Relaxed surfaces of SrTe (Fm-3m)

Miller indices refer to the conventional cell with roughly a = 6.7 Å. A slab's termination, or an adsorbate's site, needn't be the most stable one. Unless it was free, the lattice is the bulk crystal's, which may come from another functional.

A (111) slab (8 Sr and 8 Te atoms), relaxed in r2SCAN+rVV10:
16
Lattice="4.7137 0 0 0 8.1643 0 0 0 30.7947" pbc="T T F"
Sr 0 8.091 8.259
Te 2.357 1.433 9.572
Te 0 5.394 9.606
Sr 2.357 6.724 11.534
Sr 0 2.798 11.558
Te 0 0.015 13.44
Te 2.357 4.068 13.504
Sr 2.357 1.329 15.386
Sr 0 5.474 15.409
Te 0 2.736 17.291
Te 2.357 6.789 17.355
Sr 2.357 4.005 19.237
Sr 0 0.079 19.261
Te 2.357 1.409 21.188
Te 0 5.37 21.223
Sr 2.357 6.877 22.536

A (100) slab (7 Sr and 7 Te atoms), relaxed in r2SCAN+rVV10 with the first 2 atoms held:
14
Lattice="4.7137 0 0 0 4.7137 0 0 0 35.3984" pbc="T T F"
Te 0 0 17.699
Sr 2.357 2.357 17.699
Te 2.357 2.357 7.643
Sr 0 0 7.791
Sr 2.357 2.357 11.005
Te 0 0 11.054
Sr 0 0 14.375
Te 2.357 2.357 14.359
Sr 0 0 21.023
Te 2.357 2.357 21.039
Te 0 0 24.345
Sr 2.357 2.357 24.393
Sr 0 0 27.608
Te 2.357 2.357 27.755
